Relaxed structures: Im-3m Li(100) on Fm-3m Pb(100)

1 cell of Li(100) on 1 of Pb(100), with [010] along [011]; the film is strained by +1.0% and +1.0% in the plane and −1.5% along its normal. The learned potential PET-MAD placed the film on the substrate, for up to three pairs of terminations. DFT then relaxed up to 6 Å on each side of the interface, with the rest of the substrate held and the rest of the film rigid, and the same atoms of each slab alone.

The interface (Li7Pb5), relaxed in r2SCAN+rVV10:
12
Lattice="3.5091 0 0 0 3.5091 0 0 0 34.56" pbc="T T F"
Pb 3.507 3.505 6.52
Pb 1.749 1.749 8.89
Pb 0 0 11.453
Pb 1.751 1.754 13.925
Pb 0.047 3.474 16.366
Li 1.81 1.714 18.061
Li 0.063 3.461 19.694
Li 1.825 1.697 21.436
Li 0.076 3.445 23.094
Li 1.83 1.695 24.755
Li 0.077 3.457 26.396
Li 1.832 1.705 28.217

The slab of Fm-3m Pb(100) alone (Pb5), relaxed in r2SCAN+rVV10:
5
Lattice="3.5091 0 0 0 3.5091 0 0 0 23.04" pbc="T T F"
Pb 3.507 3.505 6.598
Pb 1.749 1.749 8.968
Pb 0 0 11.531
Pb 1.754 1.755 14.178
Pb 0 0 16.487

The strained slab of Im-3m Li(100) alone (Li7), relaxed in r2SCAN+rVV10:
7
Lattice="3.5091 0 0 0 3.5091 0 0 0 24" pbc="T T F"
Li 1.844 1.683 6.775
Li 0.089 3.436 8.628
Li 1.843 1.678 10.363
Li 0.088 3.429 11.998
Li 1.842 1.679 13.658
Li 0.089 3.441 15.3
Li 1.844 1.689 17.12
